Relaxed point defects in WCd3N4 (I-42m)

Each is one defect in a periodic cell, named by the atoms that it adds and removes. Nearby atoms may have rearranged, and its site needn't be the most stable one. Unless it was free, the lattice is the bulk crystal's, which may come from another functional.

N in place of one Cd atom (Cd23N33W8, charge -1), loosely relaxed in r2SCAN:
64
Lattice="-9.9972 0 0 0 -9.9972 0 -4.9986 -4.9986 9.7714" pbc="T T T"
W -4.996 -9.979 0
Cd -7.495 -7.497 0.01
Cd -2.426 -7.491 0.018
W -9.981 -4.995 0.002
W -4.973 -4.971 0.004
Cd -7.491 -2.428 0.024
N -1.081 -1.081 1.025
N -8.91 -8.908 1.066
N -3.892 -8.887 1.05
N -6.067 -6.063 1.056
N -1.018 -6.102 1.103
N -8.895 -3.89 1.054
N -3.898 -3.897 1.092
N -6.104 -1.01 1.104
Cd -2.446 -9.975 2.42
Cd -4.992 -7.495 2.432
Cd -2.508 -5.075 2.401
Cd -7.496 -4.989 2.435
Cd -5.08 -2.509 2.395
Cd -9.98 -2.446 2.426
Cd -7.563 -9.948 2.54
Cd -9.957 -7.562 2.536
N -8.489 -11.525 3.748
N -3.631 -11.41 3.708
N -11.412 -3.63 3.716
N -6.374 -8.568 3.808
N -11.529 -8.489 3.752
N -8.572 -6.376 3.802
N -3.63 -6.381 3.805
N -6.381 -3.627 3.809
W -2.448 -2.445 4.691
Cd -5.003 -10.005 4.869
W -2.532 -7.478 4.877
W -7.438 -7.436 4.886
Cd -10.002 -5.007 4.87
Cd -4.911 -4.912 4.905
W -7.478 -2.529 4.875
N -10.984 -10.986 5.04
N -6.39 -11.416 5.948
N -11.421 -6.386 5.948
N -6.326 -6.323 5.94
N -3.487 -3.483 5.933
N -3.594 -8.621 5.967
N -8.44 -8.434 6.024
N -8.624 -3.591 5.963
N -11.432 -11.424 6.147
Cd -7.51 -9.993 7.236
Cd -9.999 -7.507 7.237
Cd -4.948 -12.486 7.283
Cd -5.017 -7.487 7.311
Cd -7.494 -5.019 7.309
Cd -12.491 -4.943 7.284
Cd -9.817 -12.539 7.461
Cd -12.546 -9.818 7.466
N -11.078 -13.883 8.689
N -6.063 -13.895 8.653
N -13.889 -11.08 8.694
N -8.844 -11.033 8.722
N -6.078 -8.931 8.685
N -11.037 -8.84 8.72
N -13.894 -6.062 8.662
N -8.932 -6.077 8.691
Cd -7.5 -7.503 9.728
W -4.986 -4.984 9.739

N in place of one Cd atom (Cd23N33W8, charge -3), loosely relaxed in r2SCAN:
64
Lattice="-9.9972 0 0 0 -9.9972 0 -4.9986 -4.9986 9.7714" pbc="T T T"
W -5.015 -5.031 0.023
Cd -7.623 -7.489 0.083
Cd -2.432 -7.542 0.07
N -1.146 -5.977 0.914
N -8.976 -3.772 0.899
N -8.926 -9.006 1.008
N -3.921 -8.931 1.065
N -6.12 -6.115 1.095
N -3.931 -3.948 1.102
N -6.098 -1.081 1.071
N -1.122 -1.122 1.06
Cd -7.532 -4.83 2.233
Cd -7.569 -9.966 2.446
Cd -2.437 -9.942 2.425
Cd -2.452 -5.122 2.427
Cd -10.005 -2.52 2.407
Cd -5.007 -2.49 2.441
Cd -5.041 -7.542 2.46
N -9.142 -5.889 3.265
N -11.528 -3.517 3.695
N -8.601 -11.455 3.793
N -3.6 -11.372 3.766
N -6.304 -8.769 3.787
N -3.614 -6.44 3.792
N -6.431 -3.617 3.772
N -11.476 -8.606 3.873
N -8.457 -6.762 3.941
W -2.54 -12.474 4.844
Cd -9.996 -9.949 4.828
W -12.495 -7.508 4.892
Cd -5.06 -5.057 4.879
Cd -10.199 -4.885 4.893
W -7.53 -2.556 4.864
Cd -4.96 -10.06 4.951
W -7.42 -7.739 4.97
N -11.402 -11.435 5.922
N -3.605 -3.603 5.907
N -6.431 -11.504 5.955
N -3.569 -8.601 6
N -6.397 -6.475 5.989
N -11.405 -6.413 5.997
N -8.629 -3.624 5.955
N -8.606 -8.78 6.091
Cd -4.997 -12.558 7.319
Cd -10.014 -12.502 7.327
Cd -12.462 -10.027 7.31
Cd -9.971 -7.538 7.274
Cd -4.979 -7.518 7.317
Cd -7.504 -5.05 7.274
Cd -12.51 -4.973 7.315
Cd -7.51 -10.152 7.381
N -13.92 -11.097 8.618
N -6.141 -8.897 8.589
N -13.933 -6.077 8.623
N -11.119 -13.889 8.711
N -6.119 -13.926 8.662
N -11.072 -8.937 8.701
N -8.945 -6.094 8.683
N -8.947 -11.161 8.765
W -5.028 -9.968 9.672
Cd -7.523 -7.538 9.749
Cd -12.476 -7.431 9.669
W -5.025 -5.022 9.745
W -10.018 -4.997 9.758

N in place of one Cd atom (Cd23N33W8, charge +2, atomic moments summing to 0.7 μB), loosely relaxed in r2SCAN:
64
Lattice="-9.9972 0 0 0 -9.9972 0 -4.9986 -4.9986 9.7714" pbc="T T T"
Cd -2.473 -7.601 0.034
Cd -2.466 -2.534 0.02
W -4.976 -0.014 0.012
Cd -7.451 -7.544 0.087
W -4.979 -5.034 0.052
W -9.93 -5.161 0.217
N -8.841 -9.069 0.87
N -3.919 -8.927 1.145
N -8.858 -3.94 1.056
N -3.893 -3.937 1.113
N -6.079 -1.109 1.052
N -1.061 -1.104 1.057
N -6.069 -6.098 1.152
N -10.719 -6.385 1.706
Cd -7.559 -10.03 2.365
Cd -2.363 -9.925 2.395
Cd -9.989 -2.496 2.4
Cd -4.989 -2.484 2.449
Cd -4.99 -7.512 2.507
Cd -7.535 -5.057 2.471
Cd -2.501 -4.976 2.465
N -10.224 -7.09 2.811
N -11.067 -8.029 3.466
N -9.076 -6.628 3.501
N -8.587 -11.426 3.774
N -3.531 -11.318 3.751
N -6.551 -8.583 3.781
N -6.448 -3.61 3.781
N -11.417 -3.529 3.784
N -3.607 -6.327 3.88
Cd -9.993 -9.992 4.793
Cd -5.018 -9.975 4.801
W -7.726 -7.55 4.756
W -12.416 -7.374 4.821
W -2.489 -12.426 4.858
Cd -10.046 -4.874 4.944
Cd -5.049 -4.945 4.943
W -7.501 -2.49 4.864
N -3.456 -8.602 5.8
N -6.634 -6.43 5.773
N -6.404 -11.379 5.918
N -11.383 -11.332 5.934
N -3.571 -3.512 5.939
N -8.623 -8.626 5.952
N -11.423 -6.348 5.979
N -8.579 -3.562 5.966
Cd -5.099 -7.628 7.218
Cd -10.001 -12.452 7.346
Cd -4.988 -12.428 7.327
Cd -12.501 -9.982 7.348
Cd -7.506 -5.004 7.324
Cd -7.497 -10.056 7.362
Cd -10.01 -7.488 7.38
Cd -12.553 -4.94 7.378
N -13.994 -6.225 8.525
N -6.075 -13.875 8.634
N -11.04 -13.924 8.685
N -11.053 -8.96 8.717
N -8.879 -6.104 8.716
N -13.872 -11.094 8.805
N -8.854 -11.13 8.788
N -6.087 -9.154 8.901
Cd -12.496 -7.472 9.691
W -4.996 -5.057 9.667

N in place of one Cd atom (Cd23N33W8, charge -2, atomic moments summing to 0.7 μB), loosely relaxed in r2SCAN:
64
Lattice="-9.9972 0 0 0 -9.9972 0 -4.9986 -4.9986 9.7714" pbc="T T T"
W -4.982 -9.992 0.005
Cd -2.456 -7.495 0.017
W -9.995 -4.977 0.007
Cd -7.498 -2.458 0.022
N -6.069 -6.065 1.049
N -8.896 -8.9 1.07
N -3.889 -8.904 1.074
N -1.05 -6.088 1.086
N -8.913 -3.883 1.081
N -3.898 -3.899 1.057
N -1.073 -1.074 1.052
N -6.088 -1.048 1.087
Cd -4.983 -7.485 2.433
Cd -2.52 -5.052 2.403
Cd -7.489 -4.979 2.435
Cd -5.054 -2.525 2.401
Cd -2.44 -9.987 2.473
Cd -7.517 -9.944 2.505
Cd -9.947 -7.523 2.5
Cd -9.99 -2.431 2.484
N -8.408 -11.538 3.691
N -3.645 -11.421 3.719
N -11.548 -8.403 3.682
N -11.421 -3.64 3.726
N -6.37 -8.561 3.812
N -8.564 -6.374 3.805
N -3.649 -6.348 3.805
N -6.353 -3.644 3.807
W -2.441 -2.439 4.729
Cd -4.99 -10.004 4.867
W -7.436 -7.435 4.893
W -2.532 -7.448 4.858
Cd -10.001 -4.994 4.866
Cd -4.909 -4.905 4.942
W -7.449 -2.53 4.861
N -11.051 -11.031 5.055
N -3.593 -8.595 5.942
N -11.415 -6.372 5.948
N -8.596 -3.596 5.941
N -6.375 -11.413 5.951
N -8.434 -8.428 6.036
N -6.328 -6.327 5.953
N -3.513 -3.507 5.967
N -11.513 -11.515 6.25
Cd -7.513 -9.999 7.237
Cd -10.004 -7.509 7.239
Cd -4.936 -12.484 7.3
Cd -4.996 -7.487 7.306
Cd -7.488 -5.001 7.307
Cd -12.489 -4.933 7.297
Cd -9.879 -12.531 7.386
Cd -12.533 -9.884 7.39
N -11.064 -13.899 8.712
N -6.065 -13.895 8.675
N -13.905 -11.063 8.717
N -8.861 -11.052 8.702
N -11.056 -8.856 8.7
N -6.082 -8.914 8.674
N -13.894 -6.065 8.682
N -8.916 -6.079 8.679
Cd -7.487 -7.488 9.73
W -14.98 -14.979 9.757
Cd -12.487 -12.486 9.752
W -9.979 -9.976 9.752

N in place of one W atom (Cd24N33W7, charge +1, atomic moments summing to 1.4 μB), loosely relaxed in r2SCAN:
64
Lattice="-9.9972 0 0 0 -9.9972 0 -4.9986 -4.9986 9.7714" pbc="T T T"
Cd -2.484 -7.538 0.057
Cd -7.518 -2.505 0.06
N -0.926 -0.925 0.708
N -1.107 -6.094 1.044
N -6.089 -1.117 1.048
N -3.918 -8.936 1.052
N -6.046 -6.052 1.103
N -8.931 -3.919 1.055
N -3.898 -3.903 1.065
N -8.623 -8.627 1.394
Cd -2.42 -9.957 2.357
Cd -5.045 -7.545 2.45
Cd -2.509 -5.002 2.442
Cd -4.999 -2.52 2.446
Cd -9.956 -2.413 2.351
Cd -7.474 -10.05 2.489
Cd -10.048 -7.484 2.49
Cd -7.536 -5.047 2.45
N -3.528 -11.382 3.718
N -11.366 -3.536 3.722
N -8.585 -11.448 3.845
N -11.441 -8.6 3.848
N -3.591 -6.437 3.789
N -6.427 -3.603 3.8
N -6.38 -8.594 3.895
N -8.582 -6.395 3.887
Cd -5.013 -5.031 4.847
W -2.477 -2.49 4.825
Cd -4.969 -10.056 4.913
Cd -9.971 -9.984 4.887
W -7.49 -7.502 4.929
W -2.523 -7.494 4.907
Cd -10.037 -4.982 4.905
W -7.485 -2.535 4.912
N -11.409 -11.419 5.93
N -3.576 -3.587 5.89
N -6.365 -11.496 6.025
N -8.579 -8.588 6.006
N -3.589 -8.586 5.997
N -11.482 -6.376 6.018
N -6.394 -6.406 6.017
N -8.582 -3.599 5.998
Cd -10.016 -12.488 7.329
Cd -12.48 -10.026 7.323
Cd -7.494 -10.048 7.315
Cd -10.037 -7.503 7.316
Cd -5.011 -7.533 7.317
Cd -7.53 -5.029 7.312
Cd -4.95 -12.622 7.383
Cd -12.607 -4.967 7.374
N -11.104 -13.952 8.654
N -13.94 -11.107 8.657
N -8.897 -11.116 8.712
N -11.105 -8.911 8.702
N -6.085 -8.911 8.682
N -8.904 -6.094 8.687
N -5.9 -14.275 8.875
N -14.277 -5.9 8.882
N -5.347 -5.345 9.429
W -5.008 -10.019 9.745
Cd -7.527 -7.538 9.694
W -10.013 -5.019 9.746
Cd -12.467 -12.478 9.762
W -9.986 -9.997 9.77

N in place of one W atom (Cd24N33W7, charge +3), loosely relaxed in r2SCAN:
64
Lattice="-9.9972 0 0 0 -9.9972 0 -4.9986 -4.9986 9.7714" pbc="T T T"
Cd -7.447 -7.454 0.024
Cd -2.5 -7.526 0.075
Cd -7.507 -2.502 0.072
N -0.944 -0.953 0.691
N -3.914 -8.945 1.039
N -8.934 -3.909 1.039
N -6.036 -6.059 1.114
N -1.096 -6.11 1.057
N -3.906 -3.909 1.059
N -6.113 -1.1 1.065
N -8.567 -8.55 1.463
Cd -2.434 -9.961 2.362
Cd -5.003 -7.532 2.447
Cd -7.511 -5.003 2.428
Cd -2.513 -4.994 2.448
Cd -5.001 -2.515 2.449
Cd -9.962 -2.425 2.355
Cd -7.471 -10.021 2.529
Cd -10.037 -7.458 2.527
N -3.527 -11.388 3.718
N -11.363 -3.545 3.731
N -8.578 -11.449 3.83
N -11.439 -8.587 3.829
N -3.599 -6.425 3.805
N -6.416 -3.614 3.813
N -6.34 -8.604 3.891
N -8.565 -6.376 3.86
W -2.477 -2.494 4.824
Cd -4.948 -10.073 4.926
Cd -9.999 -10.014 4.881
W -7.489 -7.52 4.911
W -2.524 -7.493 4.905
Cd -10.04 -4.981 4.9
Cd -5.003 -5.021 4.863
W -7.485 -2.539 4.907
N -11.415 -11.424 5.938
N -3.581 -3.587 5.889
N -6.375 -11.498 6.016
N -8.589 -8.601 5.966
N -3.591 -8.584 5.998
N -11.471 -6.383 6.002
N -6.43 -6.431 6.01
N -8.584 -3.61 5.989
Cd -10.019 -12.5 7.327
Cd -7.511 -10.053 7.303
Cd -12.485 -10.025 7.324
Cd -10.039 -7.521 7.299
Cd -5.01 -7.534 7.327
Cd -7.55 -5.032 7.326
Cd -4.943 -12.601 7.368
Cd -12.581 -4.956 7.352
N -11.126 -13.938 8.677
N -13.929 -11.119 8.679
N -8.901 -11.124 8.707
N -11.108 -8.916 8.7
N -6.092 -8.93 8.671
N -8.933 -6.104 8.681
N -5.919 -14.27 8.866
N -14.271 -5.906 8.857
N -5.355 -5.355 9.418
W -5.01 -10.022 9.746
Cd -7.542 -7.547 9.682
W -10.025 -5.021 9.748
W -9.987 -10 9.759

N in place of one W atom (Cd24N33W7, charge +2, atomic moments summing to 2.2 μB), loosely relaxed in r2SCAN:
64
Lattice="-9.9972 0 0 0 -9.9972 0 -4.9986 -4.9986 9.7714" pbc="T T T"
Cd -2.52 -7.547 0.059
Cd -7.527 -2.535 0.059
N -0.917 -0.921 0.735
N -1.089 -6.157 1.042
N -3.947 -8.943 1.061
N -6.027 -6.035 1.118
N -8.935 -3.948 1.054
N -3.888 -3.895 1.057
N -6.155 -1.098 1.053
N -8.507 -8.516 1.431
Cd -9.968 -2.437 2.345
Cd -2.436 -9.97 2.352
Cd -2.5 -5.006 2.421
Cd -5.004 -2.511 2.426
Cd -5.023 -7.523 2.459
Cd -7.515 -5.023 2.452
Cd -7.455 -10.073 2.554
Cd -10.07 -7.448 2.553
N -3.536 -11.39 3.715
N -11.372 -3.551 3.719
N -8.601 -11.454 3.835
N -11.436 -8.611 3.835
N -3.58 -6.429 3.794
N -6.42 -3.596 3.801
N -6.389 -8.599 3.879
N -8.581 -6.406 3.86
Cd -5.006 -5.023 4.846
W -2.482 -2.499 4.818
Cd -4.961 -10.073 4.914
Cd -9.988 -10.005 4.906
W -7.493 -7.511 4.931
W -2.522 -7.501 4.902
Cd -10.052 -4.977 4.91
W -7.492 -2.539 4.905
N -11.418 -11.431 5.931
N -3.581 -3.59 5.889
N -6.386 -11.488 6.013
N -8.582 -8.588 6
N -3.607 -8.581 5.986
N -11.475 -6.393 6.013
N -6.405 -6.413 6.006
N -8.575 -3.623 5.992
Cd -10.004 -12.493 7.314
Cd -12.48 -10.016 7.305
Cd -7.498 -10.046 7.322
Cd -10.037 -7.507 7.325
Cd -5.013 -7.537 7.334
Cd -7.537 -5.038 7.336
Cd -4.962 -12.617 7.36
Cd -12.6 -4.967 7.357
N -11.115 -13.94 8.649
N -13.938 -11.113 8.636
N -8.899 -11.12 8.706
N -11.108 -8.915 8.698
N -6.086 -8.926 8.699
N -8.926 -6.092 8.71
N -5.893 -14.268 8.875
N -14.263 -5.887 8.881
N -5.341 -5.341 9.447
Cd -12.396 -12.391 9.689
W -5.004 -10.045 9.743
Cd -7.512 -7.522 9.709
W -9.977 -9.989 9.761
W -10.042 -5.014 9.753

Cd in place of one N atom (Cd25N31W8, charge +3), loosely relaxed in r2SCAN:
64
Lattice="-9.9972 0 0 0 -9.9972 0 -4.9986 -4.9986 9.7714" pbc="T T T"
N -6.104 -6.103 1.036
N -1.196 -6.026 1.01
N -3.914 -3.918 1.026
N -6.025 -1.2 1.008
N -3.969 -8.903 1.052
N -8.901 -3.969 1.051
N -1.074 -1.069 1.069
Cd -2.666 -10.003 2.427
Cd -4.996 -7.444 2.424
Cd -7.441 -4.991 2.425
Cd -10.005 -2.666 2.423
Cd -9.632 -9.634 2.524
Cd -2.587 -4.951 2.457
Cd -4.95 -2.591 2.453
Cd -6.976 -10.16 2.591
Cd -10.167 -6.983 2.597
N -3.605 -11.423 3.811
N -8.648 -11.321 3.752
N -11.319 -8.65 3.76
N -6.354 -8.542 3.849
N -3.545 -6.457 3.803
N -8.54 -6.352 3.842
N -11.421 -3.599 3.813
N -6.452 -3.544 3.809
Cd -5.011 -5.017 4.841
W -7.538 -12.441 4.851
W -12.443 -7.541 4.854
W -7.479 -7.479 4.906
W -2.516 -2.515 4.882
Cd -4.933 -9.989 4.963
Cd -9.991 -4.936 4.964
Cd -10.017 -10.029 5.325
N -6.44 -11.379 5.914
N -11.387 -6.436 5.916
N -3.616 -3.617 5.913
N -11.472 -11.469 6.042
N -3.516 -8.588 5.969
N -8.548 -8.548 6.004
N -6.395 -6.389 5.967
N -8.594 -3.51 5.963
Cd -5.019 -12.508 7.237
Cd -12.519 -5.017 7.246
Cd -10.007 -7.466 7.348
Cd -4.977 -7.505 7.264
Cd -7.509 -4.967 7.261
Cd -10.02 -12.547 7.387
Cd -12.548 -10.018 7.388
Cd -7.469 -10.01 7.353
N -11.164 -13.969 8.697
N -6.077 -13.882 8.672
N -13.971 -11.169 8.7
N -8.922 -11.086 8.661
N -11.082 -8.922 8.655
N -6.045 -8.878 8.653
N -13.882 -6.075 8.682
N -8.875 -6.046 8.655
W -5.077 -5.074 9.645
Cd -12.481 -12.482 9.669
W -10.008 -10.009 9.738
W -5.018 -10.002 9.737
Cd -7.533 -7.534 9.683
W -10 -5.021 9.735
Cd -7.544 -12.512 9.754
Cd -12.507 -7.549 9.753

W in place of one N atom (Cd24N31W9, charge +1), loosely relaxed in r2SCAN:
64
Lattice="-9.9972 0 0 0 -9.9972 0 -4.9986 -4.9986 9.7714" pbc="T T T"
Cd -7.38 -7.74 0.032
W -5.026 -5.002 0
Cd -7.423 -2.479 0.016
W -4.938 -0.043 0.041
Cd -2.556 -2.498 0.148
W -9.808 -10.046 0.238
Cd -2.825 -7.4 0.209
N -6.123 -6.136 1.022
N -8.851 -3.816 1.048
N -1.029 -5.985 1.058
N -3.949 -3.978 1.142
N -6.066 -1.078 1.111
N -1.081 -1.027 1.115
N -3.948 -8.948 1.204
Cd -7.69 -9.961 2.319
Cd -7.555 -5.046 2.395
Cd -9.94 -2.497 2.444
Cd -2.496 -9.987 2.518
Cd -5.096 -7.492 2.498
Cd -2.488 -5.05 2.497
Cd -5.025 -2.51 2.48
Cd -9.95 -7.841 2.56
N -11.35 -3.595 3.747
N -8.578 -11.438 3.846
N -3.585 -11.442 3.834
N -6.512 -8.643 3.768
N -8.627 -6.466 3.774
N -3.576 -6.492 3.791
N -6.437 -3.631 3.793
N -11.425 -8.679 3.971
Cd -5 -9.933 4.826
Cd -5.021 -5.075 4.799
W -12.444 -2.543 4.839
W -12.498 -7.521 4.949
W -7.522 -7.512 4.879
Cd -9.975 -5.024 4.881
W -7.485 -2.526 4.887
Cd -9.96 -10.071 4.981
N -3.489 -3.743 5.836
N -6.429 -11.361 5.927
N -11.416 -11.482 5.994
N -8.591 -8.58 5.974
N -3.61 -8.582 6.027
N -11.389 -6.424 5.989
N -6.431 -6.413 5.951
N -8.544 -3.623 5.987
Cd -4.814 -12.424 6.881
Cd -9.95 -12.521 7.31
Cd -12.452 -10.006 7.324
Cd -7.461 -9.964 7.332
Cd -4.981 -7.416 7.336
Cd -12.462 -5.016 7.347
Cd -9.942 -7.462 7.356
Cd -7.427 -4.981 7.373
N -14.079 -10.939 8.56
N -10.958 -13.987 8.662
N -5.945 -13.797 8.727
N -8.926 -11.038 8.655
N -11.068 -8.893 8.683
N -6.188 -8.707 8.674
N -8.806 -6.085 8.744
N -13.879 -6.012 8.75
W -5.064 -12.452 9.642
W -5.051 -9.745 9.714

W in place of one N atom (Cd24N31W9, charge +3, atomic moments summing to 1.6 μB), loosely relaxed in r2SCAN:
64
Lattice="-9.9972 0 0 0 -9.9972 0 -4.9986 -4.9986 9.7714" pbc="T T T"
Cd -7.419 -2.48 0.026
W -4.977 -0.042 0.046
Cd -7.345 -7.667 0.139
Cd -2.968 -7.467 0.07
Cd -2.559 -2.463 0.099
W -9.796 -10.072 0.229
N -1.013 -6.134 0.993
N -6.097 -6.098 1.072
N -3.918 -3.957 1.099
N -8.863 -3.83 1.089
N -6.075 -1.092 1.125
N -1.073 -1.03 1.098
N -3.957 -8.971 1.212
Cd -7.637 -9.993 2.363
Cd -2.497 -9.986 2.527
Cd -5.062 -7.491 2.525
Cd -7.495 -4.995 2.457
Cd -2.489 -5.045 2.45
Cd -9.96 -2.469 2.481
Cd -5 -2.522 2.475
Cd -9.846 -7.754 2.612
N -11.364 -3.611 3.731
N -8.587 -11.418 3.848
N -3.582 -11.446 3.829
N -6.506 -8.626 3.77
N -3.536 -6.477 3.779
N -8.582 -6.409 3.803
N -6.406 -3.59 3.837
N -11.37 -8.647 3.895
Cd -4.998 -9.935 4.808
Cd -4.997 -5.084 4.795
W -12.447 -2.548 4.831
W -7.497 -12.499 4.9
W -12.47 -7.528 4.918
W -7.501 -7.498 4.895
Cd -9.987 -5.008 4.89
Cd -9.962 -10.049 4.997
N -6.457 -11.313 5.943
N -3.487 -3.737 5.857
N -11.43 -11.468 5.975
N -8.589 -8.553 5.98
N -3.579 -8.605 5.994
N -11.397 -6.428 5.979
N -6.395 -6.417 5.965
N -8.557 -3.601 5.99
Cd -4.898 -12.47 6.793
Cd -10.002 -12.535 7.292
Cd -12.465 -10.023 7.315
Cd -7.474 -9.923 7.344
Cd -4.942 -7.433 7.3
Cd -12.453 -5.015 7.338
Cd -7.472 -5.015 7.33
Cd -9.975 -7.477 7.355
N -8.964 -11.01 8.613
N -11.033 -13.951 8.711
N -5.999 -13.849 8.725
N -14.043 -11.11 8.668
N -11.113 -8.901 8.691
N -6.115 -8.729 8.705
N -8.858 -6.07 8.73
N -13.878 -6.033 8.758
W -5.135 -12.472 9.604
W -10.03 -9.98 9.768
W -5.006 -9.744 9.751

W in place of one N atom (Cd24N31W9, charge +5), loosely relaxed in r2SCAN:
64
Lattice="-9.9972 0 0 0 -9.9972 0 -4.9986 -4.9986 9.7714" pbc="T T T"
W -5.021 -4.965 0.003
W -9.946 -4.768 0
Cd -7.436 -2.462 0.004
W -5.006 -0.052 0.036
Cd -2.553 -2.448 0.054
W -9.826 -10.062 0.185
Cd -7.259 -7.596 0.165
N -0.965 -6.197 1.013
N -6.055 -6.058 1.127
N -3.884 -3.933 1.073
N -8.891 -3.827 1.116
N -6.102 -1.104 1.116
N -1.074 -1.022 1.069
N -3.972 -8.995 1.202
Cd -7.55 -10.011 2.424
Cd -2.518 -9.997 2.526
Cd -5.023 -7.501 2.541
Cd -7.46 -4.972 2.495
Cd -2.514 -5.028 2.453
Cd -4.991 -2.53 2.459
Cd -9.995 -2.428 2.51
Cd -9.823 -7.678 2.686
N -11.371 -3.613 3.726
N -3.591 -11.456 3.821
N -8.6 -11.386 3.83
N -11.357 -8.649 3.849
N -6.484 -8.602 3.786
N -3.515 -6.471 3.786
N -8.552 -6.367 3.831
N -6.4 -3.558 3.851
Cd -4.989 -9.948 4.819
Cd -4.997 -5.093 4.783
W -12.462 -2.552 4.828
W -7.513 -12.475 4.892
W -12.456 -7.538 4.906
W -7.486 -7.485 4.913
Cd -9.999 -4.991 4.9
Cd -9.968 -10.032 5.001
N -6.47 -11.297 5.947
N -3.495 -3.742 5.862
N -11.439 -11.463 5.956
N -3.568 -8.617 5.985
N -8.584 -8.542 5.986
N -11.392 -6.442 5.968
N -6.384 -6.405 5.982
N -8.571 -3.576 5.979
Cd -4.994 -12.568 6.749
Cd -10.033 -12.535 7.274
Cd -12.443 -10.022 7.289
Cd -7.49 -9.921 7.344
Cd -4.943 -7.449 7.268
Cd -12.449 -5.023 7.316
Cd -7.508 -5.015 7.302
Cd -9.989 -7.494 7.356
N -8.979 -11.003 8.603
N -11.074 -13.945 8.718
N -6.037 -13.836 8.72
N -11.144 -8.905 8.712
N -6.06 -8.786 8.736
N -8.886 -6.065 8.714
N -13.913 -6.039 8.739
N -13.953 -11.253 8.775
W -5.146 -12.456 9.627
Cd -8.042 -12.547 9.729

W in place of one N atom (Cd24N31W9, charge +2, atomic moments summing to 0.9 μB), loosely relaxed in r2SCAN:
64
Lattice="-9.9972 0 0 0 -9.9972 0 -4.9986 -4.9986 9.7714" pbc="T T T"
Cd -7.409 -2.466 0.038
W -4.937 -0.038 0.043
Cd -7.36 -7.736 0.09
Cd -2.888 -7.405 0.127
Cd -2.571 -2.48 0.135
W -9.792 -10.077 0.262
N -6.112 -6.126 1.033
N -0.986 -6.067 1.009
N -3.933 -3.98 1.129
N -8.862 -3.81 1.052
N -6.051 -1.071 1.128
N -1.085 -1.045 1.11
N -3.921 -8.947 1.194
Cd -7.653 -9.987 2.359
Cd -7.538 -5.03 2.408
Cd -2.49 -9.985 2.526
Cd -5.072 -7.493 2.5
Cd -2.469 -5.053 2.471
Cd -9.952 -2.492 2.466
Cd -5.008 -2.52 2.483
Cd -9.899 -7.846 2.581
N -3.583 -11.444 3.839
N -6.501 -8.63 3.765
N -8.614 -6.45 3.772
N -3.552 -6.482 3.776
N -11.359 -3.604 3.751
N -6.435 -3.614 3.802
N -8.597 -11.43 3.854
N -11.411 -8.668 3.959
Cd -4.994 -9.926 4.821
Cd -5.01 -5.078 4.781
W -12.45 -2.547 4.845
W -12.491 -7.519 4.943
W -7.514 -7.503 4.878
Cd -9.976 -5.026 4.884
W -7.497 -2.517 4.889
Cd -9.971 -10.066 5.003
N -6.455 -11.331 5.924
N -6.418 -6.409 5.946
N -3.5 -3.74 5.853
N -11.442 -11.473 6.005
N -8.593 -8.563 5.968
N -3.608 -8.58 6.025
N -11.395 -6.42 5.987
N -8.55 -3.616 5.989
Cd -4.876 -12.441 6.824
Cd -9.972 -12.525 7.297
Cd -12.471 -10.001 7.332
Cd -7.463 -9.927 7.33
Cd -4.967 -7.394 7.326
Cd -9.96 -7.468 7.352
Cd -12.457 -5.011 7.351
Cd -7.447 -5 7.35
N -14.131 -11.009 8.597
N -8.943 -11.011 8.62
N -10.969 -13.973 8.682
N -5.943 -13.841 8.728
N -11.093 -8.89 8.692
N -6.161 -8.696 8.69
N -8.824 -6.082 8.732
N -13.864 -6.02 8.764
W -5.074 -12.493 9.628
W -5.042 -9.733 9.723
W -10.029 -9.991 9.767

W in place of one N atom (Cd24N31W9, charge +4, atomic moments summing to 0.9 μB), loosely relaxed in r2SCAN:
64
Lattice="-9.9972 0 0 0 -9.9972 0 -4.9986 -4.9986 9.7714" pbc="T T T"
W -5.026 -4.97 -0.001
Cd -7.433 -2.481 0.013
W -5.004 -0.05 0.046
Cd -2.553 -2.442 0.079
W -9.809 -10.066 0.211
Cd -7.289 -7.6 0.152
N -1.034 -6.205 0.971
N -6.068 -6.067 1.115
N -3.9 -3.935 1.076
N -8.869 -3.834 1.136
N -6.094 -1.109 1.119
N -1.07 -1.019 1.092
N -3.98 -8.991 1.217
Cd -7.619 -9.997 2.368
Cd -2.503 -5.032 2.434
Cd -2.511 -9.988 2.532
Cd -5.044 -7.502 2.545
Cd -7.462 -4.972 2.5
Cd -4.997 -2.524 2.466
Cd -9.974 -2.439 2.507
Cd -9.817 -7.7 2.648
N -11.368 -3.616 3.722
N -3.586 -11.452 3.824
N -8.581 -11.401 3.849
N -6.509 -8.621 3.774
N -3.513 -6.476 3.773
N -8.563 -6.38 3.826
N -11.344 -8.645 3.856
N -6.387 -3.567 3.863
Cd -5.006 -9.949 4.806
Cd -4.985 -5.097 4.786
W -12.451 -2.552 4.825
W -7.5 -12.484 4.908
W -12.454 -7.536 4.901
W -7.492 -7.492 4.908
Cd -9.997 -4.994 4.898
Cd -9.956 -10.039 5.002
N -3.48 -3.745 5.856
N -11.432 -11.465 5.958
N -6.463 -11.3 5.963
N -3.569 -8.618 5.968
N -8.584 -8.543 5.991
N -11.395 -6.44 5.974
N -6.38 -6.416 5.974
N -8.563 -3.59 5.992
Cd -4.952 -12.543 6.755
Cd -10.026 -12.539 7.281
Cd -12.46 -10.022 7.292
Cd -4.927 -7.448 7.276
Cd -12.45 -5.023 7.326
Cd -7.488 -5.022 7.315
Cd -7.482 -9.917 7.357
Cd -9.985 -7.487 7.361
N -8.976 -11.009 8.608
N -11.071 -13.944 8.723
N -6.029 -13.833 8.739
N -13.985 -11.238 8.706
N -11.134 -8.91 8.696
N -6.083 -8.741 8.724
N -8.878 -6.06 8.724
N -13.899 -6.034 8.752
W -5.158 -12.427 9.598
Cd -8.028 -12.534 9.767
W -14.96 -9.724 9.764
